Relaxed point defects in Sb2O3 (P21/c)

Each is one defect in a periodic cell, named by the atoms that it adds and removes. Nearby atoms may have rearranged, and its site needn't be the most stable one. Unless it was free, the lattice is the bulk crystal's, which may come from another functional.

F in place of one O atom (FO47Sb32, charge -1), loosely relaxed in r2SCAN+rVV10:
80
Lattice="8.5068 0 5.3258 8.1132 0 -5.9083 0 14.7643 0" pbc="T T T"
Sb 9.158 13.368 -4.727
Sb 9.21 2.318 -4.639
Sb 9.222 5.905 -4.373
Sb 9.194 9.757 -4.399
O 7.173 5.565 -3.809
O 11.325 5.747 -3.829
O 11.224 9.548 -3.824
O 9.216 11.631 -3.811
O 5.029 11.736 -3.613
O 7.107 9.601 -3.55
O 5.119 4.753 -2.614
F 5.445 7.298 -2.587
O 11.342 3.18 -2.503
O 9.269 5.278 -2.486
O 9.25 9.056 -2.458
O 7.36 3.089 -2.396
Sb 7.131 4.969 -1.882
Sb 11.377 5.056 -1.915
Sb 11.394 8.886 -1.93
Sb 3.488 8.985 -1.795
Sb 3.151 5.009 -1.718
Sb 7.355 8.909 -1.709
Sb 11.348 12.488 -1.693
Sb 11.395 1.437 -1.599
Sb 7.195 12.533 -1.54
Sb 7.265 1.401 -1.428
Sb 3.034 12.528 -1.419
Sb 3.077 1.422 -1.31
O 15.581 10.607 -1.194
O 13.493 1.538 -1.057
O 11.357 10.636 -1.071
O 13.451 12.678 -1.139
O 9.292 12.687 -0.97
O 9.341 1.542 -0.887
O 7.181 10.687 -0.886
O 5.188 1.657 -0.798
O 3.041 10.673 -0.814
O 5.139 12.75 -0.844
O 0.986 12.703 -0.694
O 1.031 1.529 -0.609
O 13.502 4.145 0.003
O 15.629 2.144 0.104
O 15.578 13.201 0.052
O 11.421 13.217 0.201
O 11.456 2.113 0.272
O 7.305 2.123 0.426
O 9.389 4.175 0.357
O 7.26 13.252 0.361
O 5.233 4.208 0.487
O 3.103 13.249 0.49
O 3.158 2.115 0.556
O 1.142 4.17 0.616
Sb 13.515 13.417 0.71
Sb 13.561 2.378 0.816
Sb 9.364 13.316 0.922
Sb 9.419 2.319 0.998
Sb 13.598 5.888 1.017
Sb 5.192 13.388 1.041
Sb 5.252 2.346 1.112
Sb 9.339 9.67 1.249
Sb 13.542 9.811 1.216
Sb 9.433 5.926 1.258
Sb 5.264 5.939 1.411
Sb 5.209 9.765 1.365
O 11.537 5.752 1.737
O 11.354 9.498 1.675
O 9.381 11.571 1.807
O 7.367 5.752 1.936
O 7.222 9.585 1.938
O 5.199 11.645 1.938
O 11.408 3.128 3.08
O 9.517 5.249 3.126
O 9.328 8.913 3.093
O 7.412 3.173 3.24
O 5.333 5.246 3.274
O 5.228 9.072 3.267
Sb 7.435 5.047 3.838
Sb 7.407 8.859 3.807
Sb 7.406 12.453 4.068
Sb 7.432 1.435 4.153

F in place of one O atom (FO47Sb32, atomic moments summing to 0.5 μB), loosely relaxed in r2SCAN+rVV10:
80
Lattice="8.5068 0 5.3258 8.1132 0 -5.9083 0 14.7643 0" pbc="T T T"
O 9.166 4.177 -5.162
O 7.102 2.096 -5.103
Sb 9.183 13.317 -4.86
Sb 9.196 2.312 -4.547
Sb 9.22 9.705 -4.546
Sb 9.21 5.915 -4.259
O 9.216 11.572 -3.955
O 7.115 9.451 -3.776
O 11.306 5.757 -3.722
O 7.15 5.777 -3.576
O 9.3 9.01 -2.628
O 13.428 5.257 -2.525
O 11.355 3.194 -2.411
O 9.272 5.254 -2.379
O 7.176 3.192 -2.283
O 5.118 5.286 -2.242
O 3.055 3.191 -2.14
Sb 11.42 8.86 -2.095
Sb 7.36 8.822 -1.916
F 5.135 9.099 -1.885
Sb 11.374 5.061 -1.813
Sb 2.923 8.811 -1.762
Sb 11.39 12.469 -1.83
Sb 7.204 5.06 -1.677
Sb 7.241 12.412 -1.669
Sb 11.391 1.449 -1.515
Sb 3.072 5.058 -1.532
Sb 3.058 12.407 -1.526
Sb 7.231 1.452 -1.377
O 13.478 12.634 -1.254
Sb 3.072 1.452 -1.232
O 11.361 10.605 -1.217
O 9.323 12.696 -1.133
O 13.481 1.591 -0.973
O 7.381 10.562 -1.015
O 2.968 10.554 -0.871
O 5.169 12.538 -0.947
O 9.324 1.607 -0.833
O 5.17 1.592 -0.687
O 1.016 1.609 -0.543
O 15.606 13.143 -0.063
O 11.445 13.151 0.08
O 7.294 13.142 0.222
O 13.528 4.149 0.341
O 11.446 2.101 0.368
O 3.137 13.131 0.367
O 7.292 2.118 0.503
O 9.378 4.176 0.455
O 3.141 2.118 0.648
O 5.214 4.173 0.596
Sb 13.544 13.179 0.666
Sb 13.551 9.513 0.774
Sb 9.396 13.315 0.761
Sb 13.548 2.286 0.938
Sb 5.231 13.3 0.896
Sb 9.393 2.311 1.071
Sb 9.382 9.698 1.069
Sb 5.237 2.308 1.214
Sb 13.559 5.934 1.185
Sb 5.245 9.734 1.191
Sb 9.404 5.914 1.36
O 13.57 11.383 1.447
Sb 5.25 5.912 1.5
O 11.548 9.426 1.682
O 9.442 11.563 1.653
O 7.358 9.511 1.772
O 5.271 11.584 1.846
O 11.499 5.775 1.895
O 3.18 9.511 1.92
O 7.344 5.754 2.044
O 9.448 9.009 2.989
O 5.316 9.039 3.1
O 9.47 5.255 3.24
O 7.383 3.193 3.353
Sb 7.364 8.854 3.669
Sb 7.409 12.464 3.935
Sb 7.408 5.06 3.954
Sb 7.422 1.448 4.248
O 7.483 10.6 4.544
O 9.519 12.691 4.482
